Relaxed crystal structures

Sr2AlIrS5 (P3m1), relaxed in r2SCAN:
{"group": "P3m1", "cell": {"a": 3.836, "c": 15.82}, "sites": [["Sr", "1a", 0, 0, 0], ["Sr", "1b", "1/3", "2/3", 0.2389], ["Al", "1a", 0, 0, 0.4878], ["Ir", "1a", 0, 0, 0.801], ["S", "1a", 0, 0, 0.3503], ["S", "1b", "1/3", "2/3", 0.7324], ["S", "1c", "2/3", "1/3", 0.1164], ["S", "1c", "2/3", "1/3", 0.5408], ["S", "1c", "2/3", "1/3", 0.8687]]}

Sr2AlIrS5 (Pnma), relaxed in r2SCAN:
{"group": "Pnma", "cell": {"a": 6.358, "b": 16.929, "c": 7.337}, "sites": [["Sr", "8d", 0.4966, 0.1012, 0.0552], ["Ir", "4a", 0, 0, 0], ["Al", "4c", 0.93, 0.25, 0.8998], ["S", "8d", 0.2491, 0.9667, 0.2489], ["S", "8d", 0.0197, 0.1424, 0.0657], ["S", "4c", 0.5733, 0.25, 0.878]]}

Sr2AlIrS5 (Cmcm), relaxed in r2SCAN:
{"group": "Cmcm", "cell": {"a": 3.778, "b": 12.279, "c": 16.801}, "sites": [["Sr", "8f", 0, 0.7528, 0.1175], ["Ir", "4a", 0, 0, 0], ["Al", "4c", 0, 0.9746, 0.25], ["S", "8f", 0, 0.0687, 0.1376], ["S", "8f", 0, 0.3817, 0.025], ["S", "4c", 0, 0.3554, 0.25]]}

Sr2AlIrS5 (P21/c), relaxed in r2SCAN:
{"group": "P2_1/a", "cell": {"a": 6.399, "b": 7.309, "c": 18.617, "beta": 96.18}, "sites": [["Ir", "4e", 0.755, 0.1228, 0], ["S", "4e", 0.4422, 0.1279, 0.0623], ["S", "4e", 0.4316, 0.6312, 0.0607], ["Sr", "4e", 0.1549, 0.0736, 0.173], ["S", "4e", 0.8598, 0.1527, 0.2774], ["Al", "4e", 0.7095, 0.9169, 0.3247], ["S", "4e", 0.3672, 0.8454, 0.2914], ["S", "4e", 0.7314, 0.0061, 0.4398], ["Sr", "4e", 0.2177, 0.0905, 0.4042]]}

Sr2AlIrS5 (P-1), relaxed in r2SCAN:
{"group": "P-1", "cell": {"a": 6.172, "b": 7.333, "c": 19.899, "alpha": 94.73, "beta": 92.58, "gamma": 91.01}, "sites": [["Ir", "2i", 0.7533, 0.1256, -0.0008], ["Ir", "2i", 0.7482, 0.6232, 0.0006], ["S", "2i", 0.423, 0.1422, 0.0582], ["S", "2i", 0.4213, 0.6391, 0.0622], ["S", "2i", 0.9286, 0.3884, 0.0573], ["S", "2i", 0.9179, 0.8895, 0.0584], ["Sr", "2i", 0.2236, -0.0334, 0.1705], ["Sr", "2i", 0.6381, 0.3908, 0.1646], ["Sr", "2i", 0.2291, 0.0545, 0.4307], ["Sr", "2i", 0.7511, 0.4168, 0.4281], ["Al", "2i", 0.6181, 0.8835, 0.3131], ["Al", "2i", 0.3171, 0.5342, 0.3142], ["S", "2i", 0.6888, 0.5808, 0.3084], ["S", "2i", 0.2439, 0.8351, 0.3114], ["S", "2i", 0.7247, 0.0128, 0.4249], ["S", "2i", 0.2522, 0.4557, 0.4263], ["S", "2i", 0.7099, 0.0275, 0.2298], ["S", "2i", 0.1892, 0.3555, 0.2317]]}

Sr2AlIrS5 (P2/c), relaxed in r2SCAN:
{"group": "P2/c", "cell": {"a": 37.181, "b": 7.309, "c": 6.403, "beta": 96.19}, "sites": [["Sr", "2e", 0, 0.6658, 0.25], ["Sr", "2f", 0.5, 0.6848, 0.25], ["Ir", "4g", 0.0859, 0.873, 0.1539], ["Ir", "4g", 0.086, 0.6271, 0.6438], ["S", "4g", 0.1171, 0.8782, 0.8411], ["S", "4g", 0.0549, 0.6229, 0.9575], ["S", "4g", 0.1163, 0.3807, 0.8307], ["S", "4g", 0.0555, 0.1197, 0.9667], ["Sr", "4g", 0.1727, 0.8232, 0.5551], ["S", "4g", 0.2249, 0.9028, 0.2601], ["S", "4g", 0.4479, 0.595, 0.543], ["Al", "4g", 0.2486, 0.667, 0.1105], ["Al", "4g", 0.4239, 0.8308, 0.6901], ["S", "4g", 0.2319, 0.5952, 0.7684], ["S", "4g", 0.4406, 0.9077, 0.0307], ["S", "4g", 0.3063, 0.7564, 0.1324], ["S", "4g", 0.3663, 0.7422, 0.6695], ["Sr", "4g", 0.2883, 0.8405, 0.6184], ["Sr", "4g", 0.3845, 0.6601, 0.1833]]}

Sr2AlIrS5 (Pca21), relaxed in r2SCAN:
{"group": "Pca2_1", "cell": {"a": 6.081, "b": 41.206, "c": 6.184}, "sites": [["S", "4a", 0.8584, 0.0203, 0.893], ["Ir", "4a", 0.9991, 0.0289, 0.5321], ["S", "4a", 0.2057, 0.051, 0.2522], ["Ir", "4a", 0.4984, 0.0728, 0.4722], ["S", "4a", 0.6428, 0.083, 0.1144], ["S", "4a", 0.3687, 0.1235, 0.6028], ["Al", "4a", 0.4871, 0.1349, 0.9667], ["S", "4a", 0.6939, 0.1609, 0.2464], ["Al", "4a", 0.0058, 0.1805, 0.0389], ["S", "4a", 0.1565, 0.187, 0.3773], ["S", "4a", 0.9748, 0.2443, 0.0423], ["Sr", "4a", 0.0052, 0.2454, 0.564], ["Sr", "4a", 0.9959, 0.3174, 0.05], ["S", "4a", 0.0052, 0.3179, 0.5486], ["S", "4a", 0.9984, 0.3904, 0.0488], ["Sr", "4a", 0.0013, 0.3906, 0.5489], ["Sr", "4a", 0.9995, 0.4635, 0.0488], ["S", "4a", 0.0006, 0.4635, 0.5488]]}

Al2S3 (Pbcn), relaxed in r2SCAN:
{"group": "Pbcn", "cell": {"a": 8.853, "b": 6.088, "c": 6.254}, "sites": [["Al", "8d", 0.1057, 0.2511, 0.0346], ["S", "8d", 0.1536, 0.3892, 0.3997], ["S", "4c", 0, 0.9499, 0.25]]}

Sr2AlIrS5 (P2/c), relaxed in r2SCAN:
{"group": "P2/c", "cell": {"a": 18.606, "b": 7.285, "c": 6.402, "beta": 93.59}, "sites": [["Ir", "2e", 0, 0.8731, 0.25], ["Ir", "2e", 0, 0.372, 0.25], ["S", "4g", 0.0623, 0.8777, 0.5878], ["S", "4g", 0.0605, 0.3812, 0.5982], ["Sr", "4g", 0.1729, 0.8207, 0.9271], ["S", "4g", 0.2763, 0.9052, 0.2734], ["Al", "4g", 0.3245, 0.6728, 0.4507], ["S", "4g", 0.2913, 0.5905, 0.7729], ["S", "4g", 0.439, 0.765, 0.4891], ["Sr", "4g", 0.4025, 0.8311, 0.9827]]}

Sr2AlIrS5 (Pnma), relaxed in r2SCAN:
{"group": "Pnma", "cell": {"a": 6.978, "b": 3.815, "c": 29.68}, "sites": [["Sr", "4c", 0.1146, 0.25, 0.0707], ["Sr", "4c", 0.3337, 0.25, 0.2076], ["Al", "4c", 0.213, 0.25, 0.8448], ["Ir", "4c", 0.1291, 0.25, 0.4589], ["S", "4c", 0.0829, 0.25, 0.5374], ["S", "4c", 0.1506, 0.25, 0.3773], ["S", "4c", 0.1601, 0.25, 0.9671], ["S", "4c", 0.3393, 0.25, 0.7756], ["S", "4c", 0.3931, 0.25, 0.6499]]}

Sr3Al2S6 (Pbam), relaxed in r2SCAN:
{"group": "Pbam", "cell": {"a": 6.462, "b": 21.685, "c": 3.892}, "sites": [["Sr", "2a", 0, 0, 0], ["Sr", "4g", 0.9124, 0.189, 0], ["Al", "4h", 0.4658, 0.1167, 0.5], ["S", "4h", 0.1233, 0.0992, 0.5], ["S", "4h", 0.5706, 0.2148, 0.5], ["S", "4g", 0.6116, 0.0769, 0]]}
